Relaxed structures: RbCuTiN2

A uniaxial stress strained RbCuTiN2 along [100]. Positive strain is tensile. Indices refer to the conventional cell of the ordered crystal (P-4m2). The atoms and the rest of the lattice relaxed, so that the only stress is the imposed one.

RbCuTiN2 (P-4m2), unstable to distortion according to a learned potential, relaxed in r2SCAN (VASP):
{"group": "P-4m2", "cell": {"a": 3.587, "c": 6.504}, "sites": [["Cu", "1d", 0, 0, 0.5], ["N", "2g", 0, 0.5, 0.6434], ["Rb", "1a", 0, 0, 0], ["Ti", "1c", 0.5, 0.5, 0.5]]}

RbCuTiN2 (P-4m2), -3% uniaxial strain along [100], relaxed in r2SCAN (VASP):
{"group": "Pmm2", "cell": {"a": 3.479, "b": 3.63, "c": 6.529}, "sites": [["Cu", "1a", 0, 0, 0.5062], ["N", "1b", 0, 0.5, 0.6454], ["N", "1c", 0.5, 0, 0.355], ["Rb", "1a", 0, 0, 0.9986], ["Ti", "1d", 0.5, 0.5, 0.4948]]}

RbCuTiN2 (P-4m2), -3% uniaxial strain along [100], relaxed in PBEsol (VASP):
{"group": "Pmm2", "cell": {"a": 3.461, "b": 3.614, "c": 6.454}, "sites": [["Cu", "1a", 0, 0, 0.5063], ["N", "1b", 0, 0.5, 0.6465], ["N", "1c", 0.5, 0, 0.3541], ["Rb", "1a", 0, 0, 0.9986], ["Ti", "1d", 0.5, 0.5, 0.4944]]}

RbCuTiN2 (P-4m2), -1.5% uniaxial strain along [100], relaxed in r2SCAN (VASP):
{"group": "Pmm2", "cell": {"a": 3.533, "b": 3.609, "c": 6.516}, "sites": [["Cu", "1a", 0, 0, 0.5032], ["N", "1b", 0, 0.5, 0.6444], ["N", "1c", 0.5, 0, 0.3558], ["Rb", "1a", 0, 0, 0.9993], ["Ti", "1d", 0.5, 0.5, 0.4974]]}

RbCuTiN2 (P-4m2), -1.5% uniaxial strain along [100], relaxed in PBEsol (VASP):
{"group": "Pmm2", "cell": {"a": 3.514, "b": 3.591, "c": 6.442}, "sites": [["Cu", "1a", 0, 0, 0.5028], ["N", "1b", 0, 0.5, 0.6455], ["N", "1c", 0.5, 0, 0.3549], ["Rb", "1a", 0, 0, 0.9993], ["Ti", "1d", 0.5, 0.5, 0.4974]]}

RbCuTiN2 (P-4m2), +1.5% uniaxial strain along [100], relaxed in r2SCAN (VASP):
{"group": "Pmm2", "cell": {"a": 3.564, "b": 3.64, "c": 6.492}, "sites": [["Cu", "1a", 0, 0, 0.5027], ["N", "1b", 0, 0.5, 0.6427], ["N", "1c", 0.5, 0, 0.3576], ["Rb", "1a", 0, 0, 0.9993], ["Ti", "1d", 0.5, 0.5, 0.4977]]}

RbCuTiN2 (P-4m2), +1.5% uniaxial strain along [100], relaxed in PBEsol (VASP):
{"group": "Pmm2", "cell": {"a": 3.546, "b": 3.621, "c": 6.42}, "sites": [["Cu", "1a", 0, 0, 0.5023], ["N", "1b", 0, 0.5, 0.6437], ["N", "1c", 0.5, 0, 0.3567], ["Rb", "1a", 0, 0, 0.9994], ["Ti", "1d", 0.5, 0.5, 0.4978]]}

RbCuTiN2 (P-4m2), +3% uniaxial strain along [100], relaxed in r2SCAN (VASP):
{"group": "Pmm2", "cell": {"a": 3.545, "b": 3.694, "c": 6.481}, "sites": [["Cu", "1a", 0, 0, 0.504], ["N", "1b", 0, 0.5, 0.6421], ["N", "1c", 0.5, 0, 0.3589], ["Rb", "1a", 0, 0, 0.9987], ["Ti", "1d", 0.5, 0.5, 0.4963]]}

RbCuTiN2 (P-4m2), +3% uniaxial strain along [100], relaxed in PBEsol (VASP):
{"group": "Pmm2", "cell": {"a": 3.525, "b": 3.675, "c": 6.409}, "sites": [["Cu", "1a", 0, 0, 0.504], ["N", "1b", 0, 0.5, 0.6431], ["N", "1c", 0.5, 0, 0.358], ["Rb", "1a", 0, 0, 0.9989], ["Ti", "1d", 0.5, 0.5, 0.4961]]}

RbCuTiN2 (P-4m2), +3% uniaxial strain along [100], other dimensions held, relaxed in r2SCAN (VASP):
{"group": "Pmm2", "cell": {"a": 3.587, "b": 3.694, "c": 6.504}, "sites": [["Cu", "1a", 0, 0, 0.5025], ["N", "1b", 0, 0.5, 0.6402], ["N", "1c", 0.5, 0, 0.3606], ["Rb", "1a", 0, 0, 0.9991], ["Ti", "1d", 0.5, 0.5, 0.4976]]}

RbCuTiN2 (P-4m2), +3% uniaxial strain along [100], other dimensions held, relaxed in PBEsol (VASP):
{"group": "Pmm2", "cell": {"a": 3.568, "b": 3.675, "c": 6.431}, "sites": [["Cu", "1a", 0, 0, 0.5023], ["N", "1b", 0, 0.5, 0.6412], ["N", "1c", 0.5, 0, 0.3597], ["Rb", "1a", 0, 0, 0.9992], ["Ti", "1d", 0.5, 0.5, 0.4976]]}
